Relaxed structures from a DFT study of interstitial O at the coincidence interface of Al3Sc(111) with O-terminated α-quartz SiO2(0001)

They can include metastable forms and reference structures, such as a clean host or a free molecule. Learned potentials proposed many of the starting structures, and made any amorphous part.

A slab (Al60O49Sc20Si20, net moment 1.5 μB), relaxed in r2SCAN with the first 24 atoms held:
149
Lattice="8.6688 5.0049 0 -8.6688 5.0049 0 0 0 38.53" pbc="T T F"
Si -1.861 3.516 15.063
Si -6.321 6.066 15.087
Si 2.376 6.011 15.206
Si -1.43 8.113 15.268
O 2.099 2.583 15.479
O -2.145 4.993 15.578
O 1.904 7.372 15.944
O 7.324 4.431 16.205
O -1.459 2.54 16.318
O -6.461 5.19 16.513
O -0.917 7.055 16.489
O 2.559 5.065 16.567
Al 2.22 3.282 17.142
Al -2.137 5.674 17.226
Al 2.312 8.431 17.369
Sc 6.624 5.895 17.591
Al -0.446 3.307 17.721
Sc 0.767 5.935 17.681
Al -0.732 8.459 17.805
Al 0.95 0.931 17.948
Al -3.807 3.241 17.94
Al 5.022 3.236 17.925
Al 3.835 5.717 17.895
Sc -4.898 5.806 17.953
O 6.08 6.255 6.174
O -3.682 6.92 6.466
O 4.939 7.13 6.479
O 0.325 4.593 6.692
O 1.19 9.034 6.768
O 6.277 5.644 7.505
O 3.014 3.218 7.62
O 1.886 7.994 7.787
Si -4.371 7.169 7.88
O 1.743 2.63 8.013
Si 5.034 6.614 8.048
Si 0.663 3.923 8.09
Si 0.711 8.987 8.313
O 3.786 5.827 8.643
O -4.984 5.886 8.668
O -0.718 8.425 8.734
O -0.577 3.203 8.862
O -3.326 7.87 8.92
O -3.165 2.688 9.148
O 1.275 5.015 9.134
O -7.509 5.134 9.352
Si 2.641 5.577 9.74
Si -2.004 8.299 9.697
Si -6.042 5.649 9.843
Si -1.806 3.176 9.878
O 6.376 4.72 10.432
O -2.107 4.624 10.531
O 2.275 6.986 10.463
O 2.467 1.953 10.784
O -5.446 4.471 10.795
O 3.226 4.532 10.854
O -1.637 7.22 10.854
O -1.47 2.14 11.092
Si 2.848 8.084 11.482
Si 6.967 5.643 11.614
Si -1.722 5.785 11.567
Si 2.836 3.216 11.699
O 8.355 4.989 12.118
O 4.17 7.493 12.19
O -0.292 5.446 12.252
O 1.538 3.548 12.6
O 1.727 8.326 12.629
O 4.068 2.848 12.7
O -2.841 5.866 12.752
O 5.943 5.694 12.898
Si 0.572 9.259 13.229
Si 0.431 4.46 13.298
Si 4.848 6.755 13.432
Si -3.778 6.827 13.635
O -0.647 3.489 14.002
O -7.436 5.418 14.139
O -0.364 8.252 14.093
O 3.716 5.995 14.339
O -3.172 2.847 14.409
O 1.113 5.401 14.443
O -4.819 5.899 14.495
O -2.872 7.708 14.691
Sc -2.069 4.223 19.996
Al 2.33 6.654 20.022
Sc 0.826 9.113 20.046
Al -0.651 1.692 20.105
Al 0.844 4.216 20.102
Al 6.563 4.192 20.079
Al -0.626 6.667 20.102
Al 2.266 1.636 20.179
Al -4.955 4.17 20.239
Al -3.532 6.698 20.224
Al 5.188 6.651 20.173
Sc 3.682 4.128 20.252
Al -2.069 2.507 22.466
Sc 0.821 2.508 22.484
Al 3.711 2.48 22.54
Al -6.419 4.99 22.503
Al -3.508 4.983 22.506
Al -0.634 5.007 22.459
Al 2.239 5.01 22.502
Al 5.154 5.009 22.532
Al 8.045 5.012 22.474
Sc -2.064 7.524 22.487
Al 0.813 7.501 22.474
Sc 3.694 7.483 22.51
Al 0.812 0.84 24.848
Sc 0.812 5.846 24.849
Al -0.625 8.346 24.85
Al -3.523 3.337 24.856
Al -0.629 3.34 24.851
Al 2.249 3.338 24.87
Al 5.154 3.336 24.866
Sc -4.97 5.834 24.871
Al -2.074 5.849 24.855
Al 3.7 5.841 24.875
Sc 6.595 5.843 24.854
Al 2.253 8.338 24.865
Al -0.636 1.678 27.219
Al 2.256 1.672 27.232
Al -4.972 4.175 27.229
Sc -2.08 4.175 27.187
Al 0.802 4.186 27.244
Sc 3.693 4.172 27.231
Al 6.592 4.177 27.219
Al -3.521 6.678 27.218
Al -0.63 6.67 27.24
Al 2.244 6.669 27.25
Al 5.143 6.675 27.228
Sc 0.811 9.179 27.22
Sc 0.811 2.468 29.589
Al 3.701 2.514 29.591
Al -2.055 2.559 29.569
Al -6.434 4.95 29.625
Al -3.474 5.007 29.571
Al 5.078 5.025 29.625
Al 8.039 5.014 29.587
Sc -2.117 7.544 29.583
Sc 3.718 7.526 29.602
Al -0.622 5.02 29.67
Al 2.181 5.008 29.723
Al 0.768 7.461 29.722
Al 2.403 3.298 31.938
Sc -4.876 5.787 31.871
Sc 6.577 5.955 31.868
Al -0.6 8.503 31.929
Al 0.891 0.734 32.028
Al 5.088 3.473 32.03
Al 3.594 5.776 31.955
Al 2.138 8.305 31.951

A slab (Al60O48Sc20Si20, net moment 3.5 μB), relaxed in r2SCAN with the first 24 atoms held:
148
Lattice="8.6688 5.0049 0 -8.6688 5.0049 0 0 0 38.53" pbc="T T F"
Si -1.861 3.516 15.063
Si -6.321 6.066 15.087
Si 2.376 6.011 15.206
Si -1.43 8.113 15.268
O 2.099 2.583 15.479
O -2.145 4.993 15.578
O 1.904 7.372 15.944
O 7.324 4.431 16.205
O -1.459 2.54 16.318
O -6.461 5.19 16.513
O -0.917 7.055 16.489
O 2.559 5.065 16.567
Al 2.22 3.282 17.142
Al -2.137 5.674 17.226
Al 2.312 8.431 17.369
Sc 6.624 5.895 17.591
Al -0.446 3.307 17.721
Sc 0.767 5.935 17.681
Al -0.732 8.459 17.805
Al 0.95 0.931 17.948
Al -3.807 3.241 17.94
Al 5.022 3.236 17.925
Al 3.835 5.717 17.895
Sc -4.898 5.806 17.953
O 5.107 6.655 6.473
O 0.122 4.366 6.69
O -3.369 6.729 6.684
O 0.354 9.597 6.675
O 1.414 8.799 6.875
O 3.177 3.137 7.404
O 1.848 2.701 7.799
Si -4.333 7.031 7.912
O 7.104 5.782 8.032
Si 5.644 6.524 7.997
Si 0.872 4.04 8.062
Si -0.288 9.824 8.217
O -5.186 5.817 8.568
O 1.822 5.193 8.666
O -2.73 2.921 8.763
O 4.438 5.786 8.806
O -0.849 8.424 8.801
O -3.436 7.691 9.121
O -0.148 3.572 9.247
O -7.808 5.402 9.197
Si 3.049 5.591 9.608
Si -6.299 5.71 9.719
Si -2.086 8.197 9.818
Si -1.607 3.275 9.855
O 2.56 6.959 10.325
O -2.157 4.573 10.647
O 6.293 4.584 10.602
O 2.36 2.025 10.666
O -5.775 4.534 10.704
O 3.286 4.499 10.8
O -1.466 2.064 10.937
O -1.587 7.148 10.936
Si 2.788 8.112 11.399
Si 2.848 3.199 11.638
Si 6.925 5.647 11.622
Si -1.701 5.728 11.653
O -4.543 2.733 12.239
O 8.316 5.049 12.182
O -0.245 5.389 12.268
O 1.585 8.208 12.492
O 4.081 2.741 12.612
O 1.615 3.551 12.63
O -2.789 5.822 12.856
O 5.884 5.835 12.866
Si 0.562 9.224 13.196
Si 0.469 4.416 13.323
Si 4.79 6.88 13.413
Si -3.769 6.816 13.646
O -0.642 3.451 14.001
O -7.349 5.337 14.099
O -0.36 8.24 14.101
O 3.671 6.051 14.281
O -3.209 2.888 14.459
O 1.101 5.363 14.492
O -4.799 5.922 14.546
O -2.883 7.748 14.683
Sc -2.069 4.223 19.996
Al 2.33 6.654 20.022
Sc 0.825 9.113 20.047
Al -0.651 1.692 20.105
Al 0.844 4.217 20.103
Al 6.563 4.192 20.079
Al -0.626 6.667 20.103
Al 2.266 1.637 20.18
Al -4.955 4.17 20.24
Al -3.532 6.698 20.224
Al 5.188 6.651 20.174
Sc 3.682 4.128 20.253
Al -2.069 2.507 22.466
Sc 0.82 2.508 22.485
Al 3.711 2.48 22.54
Al -6.419 4.991 22.504
Al -3.508 4.983 22.507
Al -0.634 5.007 22.46
Al 2.239 5.011 22.502
Al 5.154 5.01 22.532
Al 8.045 5.012 22.475
Sc -2.064 7.524 22.488
Al 0.813 7.501 22.474
Sc 3.694 7.483 22.511
Al 0.812 0.841 24.848
Sc 0.812 5.846 24.849
Al -3.523 3.337 24.856
Al -0.629 3.34 24.852
Al 2.248 3.338 24.871
Al 5.154 3.336 24.866
Sc -4.97 5.834 24.872
Al -2.074 5.849 24.855
Al 3.7 5.841 24.876
Sc 6.595 5.843 24.854
Al -0.625 8.346 24.85
Al 2.253 8.338 24.865
Al -0.636 1.678 27.22
Al 2.256 1.672 27.232
Al -4.973 4.175 27.23
Sc -2.08 4.176 27.188
Al 0.802 4.186 27.245
Sc 3.693 4.172 27.232
Al 6.592 4.177 27.22
Al -3.521 6.678 27.218
Al -0.63 6.671 27.24
Al 5.143 6.675 27.228
Sc 0.811 9.179 27.22
Al 2.244 6.669 27.25
Sc 0.811 2.469 29.59
Al 3.701 2.514 29.592
Al -2.055 2.559 29.569
Al -6.434 4.951 29.625
Al -3.474 5.007 29.572
Al 5.078 5.025 29.626
Al 8.039 5.014 29.588
Sc -2.117 7.544 29.584
Sc 3.718 7.526 29.603
Al -0.622 5.02 29.671
Al 2.181 5.008 29.724
Al 0.768 7.461 29.723
Al 2.403 3.298 31.938
Sc -4.876 5.787 31.871
Sc 6.577 5.956 31.868
Al -0.6 8.504 31.93
Al 0.891 0.734 32.029
Al 5.088 3.473 32.031
Al 3.594 5.776 31.955
Al 2.138 8.305 31.951

A slab (Al60O49Sc20Si20, net moment 1.2 μB), relaxed in r2SCAN with the first 24 atoms held:
149
Lattice="8.6688 5.0049 0 -8.6688 5.0049 0 0 0 38.53" pbc="T T F"
Si -1.861 3.516 15.063
Si -6.321 6.066 15.087
Si 2.376 6.011 15.206
Si -1.43 8.113 15.268
O 2.099 2.583 15.479
O -2.145 4.993 15.578
O 1.904 7.372 15.944
O 7.324 4.431 16.205
O -1.459 2.54 16.318
O -6.461 5.19 16.513
O -0.917 7.055 16.489
O 2.559 5.065 16.567
Al 2.22 3.282 17.142
Al -2.137 5.674 17.226
Al 2.312 8.431 17.369
Sc 6.624 5.895 17.591
Al -0.446 3.307 17.721
Sc 0.767 5.935 17.681
Al -0.732 8.459 17.805
Al 0.95 0.931 17.948
Al -3.807 3.241 17.94
Al 5.022 3.236 17.925
Al 3.835 5.717 17.895
Sc -4.898 5.806 17.953
O 5.362 6.554 6.559
O 3.608 2.615 6.652
O 1.18 8.979 6.799
O 1.363 3.194 7.042
O 2.752 3.654 7.129
O -3.128 5.892 7.121
O 6.267 5.628 7.488
O 1.793 7.922 7.771
Si -4.211 6.866 7.88
Si 5.05 6.49 8.151
Si 0.63 8.933 8.341
Si 0.891 3.395 8.634
O -0.824 8.333 8.613
O -0.724 3.322 8.721
O 3.767 5.755 8.713
O -5.151 5.942 8.756
O -3.409 7.93 8.815
O -3.243 2.703 9.124
O 1.307 4.884 9.147
O -7.705 5.049 9.404
O 1.599 2.348 9.582
Si -2.074 8.289 9.63
Si -1.881 3.214 9.83
Si 2.653 5.428 9.831
Si -6.292 5.842 9.936
O 6.376 4.718 10.374
O -5.68 4.343 10.542
O -2.187 4.618 10.565
O 2.251 6.773 10.626
O 3.292 4.316 10.839
O -1.72 7.21 10.787
O -1.467 2.144 10.99
O -5.831 6.573 11.398
Si 2.773 8.077 11.427
Si 6.944 5.665 11.556
Si -1.797 5.809 11.566
Si 2.872 3.115 11.839
O 8.313 5.039 12.135
O -4.533 2.617 12.2
O -0.375 5.476 12.278
O 1.482 3.573 12.543
O 1.676 8.336 12.612
O -2.905 5.969 12.749
O 5.887 5.755 12.809
O 4.044 3.071 12.995
Si 0.55 9.286 13.213
Si 0.405 4.483 13.278
Si 4.813 6.813 13.391
Si -3.814 6.884 13.7
O -0.645 3.497 14.012
O -0.403 8.272 14.073
O -7.456 5.414 14.167
O 3.707 6.038 14.332
O -3.169 2.845 14.418
O 1.112 5.399 14.442
O -4.813 5.887 14.542
O -2.886 7.673 14.809
Sc -2.07 4.223 19.998
Al 2.33 6.654 20.024
Sc 0.824 9.113 20.05
Al -0.652 1.691 20.104
Al 0.842 4.216 20.105
Al 6.561 4.192 20.081
Al -0.626 6.665 20.106
Al 2.266 1.637 20.18
Al -4.956 4.17 20.241
Al -3.533 6.697 20.227
Al 5.187 6.651 20.175
Sc 3.68 4.128 20.254
Al -2.071 2.506 22.467
Sc 0.819 2.507 22.485
Al 3.71 2.479 22.541
Al -6.42 4.99 22.505
Al -3.509 4.983 22.508
Al -0.635 5.006 22.461
Al 2.238 5.01 22.504
Al 5.153 5.009 22.533
Al 8.043 5.011 22.476
Sc -2.065 7.524 22.49
Al 0.811 7.499 22.476
Sc 3.693 7.482 22.513
Al 0.81 0.84 24.849
Al -3.525 3.336 24.858
Al -0.63 3.339 24.853
Al 2.247 3.337 24.872
Al 5.153 3.335 24.868
Sc -4.971 5.833 24.874
Al -2.075 5.849 24.857
Sc 0.811 5.845 24.851
Al 3.699 5.84 24.877
Sc 6.594 5.842 24.855
Al -0.627 8.345 24.852
Al 2.252 8.338 24.867
Al -0.637 1.677 27.221
Al 2.255 1.671 27.234
Al -4.974 4.174 27.231
Sc -2.082 4.175 27.189
Al 0.8 4.185 27.246
Sc 3.692 4.171 27.233
Al 6.591 4.176 27.221
Al -3.522 6.677 27.22
Al -0.631 6.67 27.242
Al 5.141 6.674 27.229
Sc 0.809 9.178 27.222
Al 2.243 6.669 27.251
Sc 0.809 2.468 29.591
Al 3.7 2.514 29.593
Al -2.057 2.558 29.57
Al -6.435 4.95 29.627
Al -3.475 5.007 29.573
Al 5.077 5.024 29.627
Al 8.037 5.013 29.589
Sc -2.118 7.543 29.585
Sc 3.717 7.525 29.605
Al -0.623 5.019 29.672
Al 2.18 5.007 29.725
Al 0.766 7.461 29.724
Al 2.401 3.297 31.94
Sc -4.878 5.786 31.873
Sc 6.576 5.955 31.87
Al -0.601 8.503 31.931
Al 0.89 0.733 32.03
Al 5.086 3.472 32.032
Al 3.592 5.775 31.956
Al 2.137 8.304 31.953

A slab (Al60O48Sc20Si20, net moment 3.3 μB), relaxed in r2SCAN with the first 24 atoms held:
148
Lattice="8.6688 5.0049 0 -8.6688 5.0049 0 0 0 38.53" pbc="T T F"
Si -1.861 3.516 15.063
Si -6.321 6.066 15.087
Si 2.376 6.011 15.206
Si -1.43 8.113 15.268
O 2.099 2.583 15.479
O -2.145 4.993 15.578
O 1.904 7.372 15.944
O 7.324 4.431 16.205
O -1.459 2.54 16.318
O -6.461 5.19 16.513
O -0.917 7.055 16.489
O 2.559 5.065 16.567
Al 2.22 3.282 17.142
Al -2.137 5.674 17.226
Al 2.312 8.431 17.369
Sc 6.624 5.895 17.591
Al -0.446 3.307 17.721
Sc 0.767 5.935 17.681
Al -0.732 8.459 17.805
Al 0.95 0.931 17.948
Al -3.807 3.241 17.94
Al 5.022 3.236 17.925
Al 3.835 5.717 17.895
Sc -4.898 5.806 17.953
O -3.909 7.283 6.543
O 5.562 6.499 6.605
O 1.041 8.96 6.701
O 1.02 3.453 6.779
O 6.383 5.562 7.582
O 1.75 7.957 7.644
O -2.492 5.537 7.677
Si -3.724 6.548 8.007
Si 5.142 6.447 8.177
Si 0.615 8.96 8.286
Si 0.91 3.456 8.409
O -4.943 5.722 8.606
O 3.809 5.722 8.637
O -0.784 8.329 8.707
O 1.914 2.335 8.902
O -0.63 3.249 8.878
O -3.341 7.761 9.04
O 1.332 4.893 9.079
O -3.19 2.663 9.163
O -7.637 5.103 9.287
Si -6.189 5.883 9.68
Si 2.658 5.482 9.75
Si -2.003 8.273 9.757
Si -1.849 3.218 9.891
O 6.386 4.732 10.417
O -5.644 4.449 10.548
O 2.281 6.884 10.46
O -2.173 4.661 10.554
O 3.256 4.444 10.86
O -1.591 7.253 10.95
O 2.676 1.745 11.1
O -1.502 2.182 11.106
Si 2.782 8.138 11.358
Si 6.926 5.682 11.612
Si -1.736 5.794 11.606
Si 2.887 3.168 11.775
O 8.297 5.053 12.17
O 4.11 7.63 12.176
O -0.313 5.407 12.275
O 1.653 8.329 12.535
O 1.55 3.545 12.616
O 5.849 5.743 12.843
O -2.85 5.898 12.793
O 4.101 2.971 12.856
Si 0.557 9.27 13.201
Si 0.439 4.441 13.311
Si 4.789 6.839 13.379
Si -3.782 6.85 13.684
O -0.628 3.468 14.033
O -0.38 8.26 14.086
O -7.423 5.389 14.151
O 3.692 6.053 14.321
O -3.175 2.867 14.401
O 1.102 5.388 14.473
O -4.81 5.898 14.538
O -2.885 7.69 14.782
Sc -2.07 4.223 19.998
Al 2.33 6.654 20.024
Sc 0.824 9.114 20.05
Al -0.652 1.692 20.104
Al 0.842 4.217 20.105
Al 6.562 4.192 20.081
Al -0.626 6.666 20.106
Al 2.266 1.637 20.18
Al -4.955 4.17 20.241
Al -3.533 6.698 20.226
Al 5.187 6.651 20.175
Sc 3.681 4.128 20.254
Al -2.07 2.507 22.467
Sc 0.82 2.507 22.485
Al 3.71 2.479 22.541
Al -6.42 4.99 22.505
Al -3.509 4.983 22.508
Al -0.635 5.006 22.461
Al 2.238 5.01 22.504
Al 5.154 5.009 22.533
Al 8.044 5.012 22.476
Sc -2.065 7.524 22.49
Al 0.812 7.5 22.476
Sc 3.693 7.482 22.513
Al 0.811 0.84 24.849
Al -3.525 3.336 24.858
Al -0.629 3.339 24.853
Al 2.247 3.338 24.872
Al 5.153 3.336 24.868
Sc -4.971 5.833 24.873
Al -2.075 5.849 24.857
Sc 0.811 5.846 24.851
Al 3.699 5.841 24.877
Sc 6.594 5.842 24.855
Al -0.626 8.345 24.852
Al 2.252 8.338 24.867
Al -0.637 1.677 27.221
Al 2.255 1.671 27.234
Al -4.974 4.174 27.231
Sc -2.081 4.175 27.189
Al 0.8 4.185 27.246
Sc 3.692 4.172 27.233
Al 6.591 4.176 27.221
Al -3.522 6.677 27.22
Al -0.631 6.67 27.242
Al 5.142 6.674 27.229
Sc 0.81 9.179 27.222
Al 2.243 6.669 27.251
Sc 0.81 2.468 29.591
Al 3.7 2.514 29.593
Al -2.056 2.558 29.57
Al -6.435 4.95 29.627
Al -3.475 5.007 29.573
Al 5.077 5.024 29.627
Al 8.038 5.014 29.589
Sc -2.118 7.543 29.585
Sc 3.717 7.526 29.604
Al -0.623 5.019 29.672
Al 2.18 5.008 29.725
Al 0.767 7.461 29.724
Al 2.402 3.297 31.94
Sc -4.877 5.787 31.873
Sc 6.576 5.955 31.869
Al -0.601 8.503 31.931
Al 0.89 0.734 32.03
Al 5.087 3.473 32.032
Al 3.593 5.775 31.956
Al 2.138 8.305 31.953

A slab (Al60O49Sc20Si20, net moment 1.6 μB), relaxed in r2SCAN with the first 24 atoms held:
149
Lattice="8.6688 5.0049 0 -8.6688 5.0049 0 0 0 38.53" pbc="T T F"
Si -1.861 3.516 15.063
Si -6.321 6.066 15.087
Si 2.376 6.011 15.206
Si -1.43 8.113 15.268
O 2.099 2.583 15.479
O -2.145 4.993 15.578
O 1.904 7.372 15.944
O 7.324 4.431 16.205
O -1.459 2.54 16.318
O -6.461 5.19 16.513
O -0.917 7.055 16.489
O 2.559 5.065 16.567
Al 2.22 3.282 17.142
Al -2.137 5.674 17.226
Al 2.312 8.431 17.369
Sc 6.624 5.895 17.591
Al -0.446 3.307 17.721
Sc 0.767 5.935 17.681
Al -0.732 8.459 17.805
Al 0.95 0.931 17.948
Al -3.807 3.241 17.94
Al 5.022 3.236 17.925
Al 3.835 5.717 17.895
Sc -4.898 5.806 17.953
O -3.625 6.888 6.497
O 5.615 6.521 6.592
O 0.318 4.589 6.689
O 1.132 9.071 6.747
O 3.016 3.186 7.557
O 6.412 5.555 7.61
O 1.836 8.015 7.745
Si -4.369 7.159 7.883
O 1.749 2.62 8.003
Si 0.68 3.915 8.088
Si 5.18 6.472 8.149
Si 0.675 9.01 8.297
O 3.819 5.801 8.624
O -4.993 5.879 8.666
O -0.738 8.431 8.75
O -0.55 3.214 8.884
O -3.349 7.869 8.941
O 1.306 5.027 9.097
O -3.138 2.672 9.157
O -7.521 5.138 9.35
Si 2.668 5.577 9.722
Si -2.021 8.302 9.71
Si -6.055 5.649 9.84
Si -1.785 3.174 9.891
O 2.305 6.988 10.437
O -2.106 4.619 10.54
O 6.357 4.72 10.455
O 2.458 1.958 10.776
O -5.456 4.48 10.8
O 3.227 4.531 10.848
O -1.649 7.219 10.863
O -1.449 2.135 11.104
Si 2.854 8.083 11.474
Si 6.972 5.641 11.628
Si -1.724 5.784 11.573
Si 2.835 3.216 11.694
O 8.357 4.975 12.12
O 4.176 7.496 12.188
O -0.291 5.449 12.254
O 1.541 3.553 12.599
O 1.725 8.306 12.619
O 4.067 2.842 12.694
O -2.842 5.86 12.759
O 5.951 5.702 12.912
Si 0.579 9.246 13.227
Si 0.431 4.46 13.298
Si 4.848 6.76 13.435
Si -3.779 6.827 13.635
O -0.648 3.489 14
O -7.425 5.407 14.133
O -0.358 8.246 14.097
O 3.714 5.997 14.336
O -3.177 2.853 14.414
O 1.112 5.4 14.446
O -4.817 5.902 14.501
O -2.872 7.712 14.687
Sc -2.07 4.223 19.994
Al 2.33 6.653 20.021
Sc 0.823 9.112 20.046
Al -0.652 1.691 20.106
Al 0.843 4.215 20.101
Al 6.562 4.192 20.079
Al -0.626 6.665 20.103
Al 2.265 1.635 20.179
Al -4.956 4.168 20.237
Al -3.533 6.697 20.223
Al 5.187 6.65 20.174
Sc 3.681 4.128 20.252
Al -2.07 2.507 22.467
Sc 0.819 2.506 22.484
Al 3.71 2.479 22.539
Al -6.422 4.988 22.501
Al -3.511 4.982 22.504
Al -0.636 5.005 22.459
Al 2.239 5.008 22.502
Al 5.155 5.008 22.532
Al 8.042 5.011 22.474
Sc -2.066 7.523 22.487
Al 0.811 7.5 22.473
Sc 3.694 7.481 22.511
Al 0.808 0.836 24.846
Al -2.075 5.844 24.848
Sc 0.814 5.842 24.849
Al -0.629 8.342 24.85
Al -3.523 3.335 24.858
Al -0.631 3.338 24.852
Al 2.249 3.335 24.87
Al 5.152 3.333 24.865
Sc -4.977 5.829 24.869
Al 3.7 5.836 24.876
Sc 6.593 5.843 24.859
Al 2.25 8.335 24.863
Al -0.642 1.675 27.237
Al 2.249 1.668 27.23
Al -4.976 4.17 27.226
Sc -2.079 4.173 27.184
Al 0.802 4.184 27.247
Sc 3.701 4.172 27.233
Al 6.592 4.183 27.218
Al -3.524 6.671 27.197
Al -0.632 6.667 27.217
Al 5.148 6.672 27.247
Sc 0.799 9.178 27.218
Al 2.248 6.668 27.253
Al -3.475 4.993 29.545
Sc -2.113 7.515 29.532
Al -2.054 2.543 29.607
Sc 0.829 2.487 29.594
Al 3.712 2.49 29.557
Al -6.449 4.957 29.617
Al 8.028 5.009 29.636
Sc 3.7 7.538 29.608
Al -0.622 5.016 29.656
Al 2.191 5.015 29.714
Al 5.094 5.015 29.681
Al 0.767 7.451 29.675
Sc -4.847 5.767 31.841
Al 2.51 3.286 31.922
Al 3.574 5.809 31.923
Al -0.613 8.393 31.939
Al 0.928 0.764 31.976
Al 5.2 3.312 32.037
Sc 6.596 5.865 32.034
Al 2.086 8.301 31.962
O 6.639 4.059 32.914

A slab (Al60O49Sc20Si20, net moment 1.6 μB), relaxed in r2SCAN with the first 24 atoms held:
149
Lattice="8.6688 5.0049 0 -8.6688 5.0049 0 0 0 38.53" pbc="T T F"
Si -1.861 3.516 15.063
Si -6.321 6.066 15.087
Si 2.376 6.011 15.206
Si -1.43 8.113 15.268
O 2.099 2.583 15.479
O -2.145 4.993 15.578
O 1.904 7.372 15.944
O 7.324 4.431 16.205
O -1.459 2.54 16.318
O -6.461 5.19 16.513
O -0.917 7.055 16.489
O 2.559 5.065 16.567
Al 2.22 3.282 17.142
Al -2.137 5.674 17.226
Al 2.312 8.431 17.369
Sc 6.624 5.895 17.591
Al -0.446 3.307 17.721
Sc 0.767 5.935 17.681
Al -0.732 8.459 17.805
Al 0.95 0.931 17.948
Al -3.807 3.241 17.94
Al 5.022 3.236 17.925
Al 3.835 5.717 17.895
Sc -4.898 5.806 17.953
O -3.621 6.887 6.499
O 5.615 6.519 6.591
O 0.32 4.587 6.687
O 1.13 9.071 6.746
O 3.017 3.184 7.554
O 6.411 5.554 7.61
O 1.834 8.014 7.744
Si -4.369 7.158 7.884
O 1.75 2.62 8.002
Si 0.681 3.915 8.087
Si 5.18 6.471 8.148
Si 0.674 9.01 8.296
O 3.819 5.801 8.624
O -4.994 5.879 8.666
O -0.739 8.43 8.749
O -0.549 3.214 8.883
O -3.351 7.869 8.942
O 1.306 5.027 9.096
O -3.137 2.672 9.156
O -7.522 5.137 9.349
Si 2.668 5.577 9.722
Si -2.022 8.301 9.71
Si -6.056 5.649 9.839
Si -1.785 3.173 9.89
O 2.304 6.988 10.437
O -2.106 4.619 10.539
O 6.357 4.719 10.455
O 2.457 1.958 10.775
O -5.457 4.48 10.8
O 3.227 4.531 10.848
O -1.649 7.218 10.863
O -1.449 2.135 11.103
Si 2.853 8.083 11.473
Si 6.972 5.641 11.628
Si -1.724 5.783 11.573
Si 2.835 3.216 11.694
O 8.357 4.975 12.121
O 4.176 7.496 12.188
O -0.291 5.448 12.253
O 1.541 3.552 12.6
O 1.724 8.306 12.619
O 4.067 2.841 12.693
O -2.841 5.859 12.759
O 5.951 5.702 12.912
Si 0.579 9.246 13.228
Si 0.431 4.46 13.298
Si 4.848 6.76 13.435
Si -3.778 6.826 13.635
O -0.648 3.488 14
O -7.425 5.407 14.133
O -0.358 8.246 14.098
O 3.714 5.998 14.336
O -3.177 2.853 14.414
O 1.112 5.399 14.446
O -4.817 5.902 14.5
O -2.871 7.712 14.686
Sc -2.069 4.22 20
Al 2.329 6.653 20.022
Sc 0.824 9.113 20.046
Al -0.651 1.69 20.104
Al 0.843 4.216 20.102
Al 6.563 4.19 20.079
Al -0.626 6.666 20.104
Al 2.265 1.636 20.178
Al -4.955 4.169 20.238
Al 5.188 6.649 20.173
Al -3.532 6.697 20.224
Sc 3.68 4.127 20.253
Al -2.069 2.508 22.471
Sc 0.818 2.507 22.483
Al 3.709 2.479 22.538
Al -6.42 4.989 22.503
Al -3.506 4.981 22.508
Al -0.636 5.004 22.463
Al 2.239 5.008 22.503
Al 5.153 5.008 22.531
Al 8.042 5.011 22.474
Sc -2.064 7.521 22.492
Al 0.813 7.5 22.473
Sc 3.694 7.482 22.509
Al 0.808 0.843 24.854
Al -3.52 3.34 24.868
Al -0.633 3.343 24.865
Al 2.241 3.333 24.873
Al 5.15 3.335 24.86
Sc -4.975 5.828 24.865
Al -2.077 5.84 24.866
Sc 0.812 5.845 24.852
Al 3.703 5.843 24.871
Sc 6.596 5.849 24.851
Al -0.629 8.347 24.852
Al 2.253 8.336 24.863
Al -0.64 1.687 27.242
Al 2.247 1.672 27.232
Al -4.976 4.173 27.229
Sc -2.074 4.192 27.249
Al 0.816 4.183 27.244
Sc 3.698 4.168 27.216
Al 6.586 4.189 27.198
Al -3.542 6.677 27.197
Al -0.621 6.666 27.223
Al 2.252 6.65 27.24
Al 5.154 6.677 27.232
Sc 0.803 9.17 27.222
Sc -2.144 7.539 29.531
Sc 0.796 2.47 29.621
Al 3.676 2.529 29.591
Al -6.45 4.947 29.631
Al -3.545 5.018 29.565
Al 5.081 5.015 29.614
Al 8.049 4.991 29.592
Al 0.867 7.466 29.641
Sc 3.732 7.517 29.592
Al -2.064 2.556 29.661
Al 2.228 4.987 29.675
Al -0.619 5.014 29.802
O -0.538 6.683 30.702
Al 2.36 3.331 31.939
Sc -4.956 5.806 31.879
Al 3.593 5.754 31.925
Sc 6.614 5.778 31.897
Al -0.558 8.242 31.873
Al 2.166 8.297 31.94
Al 5.032 3.422 32.011
Al 0.82 0.669 32.079
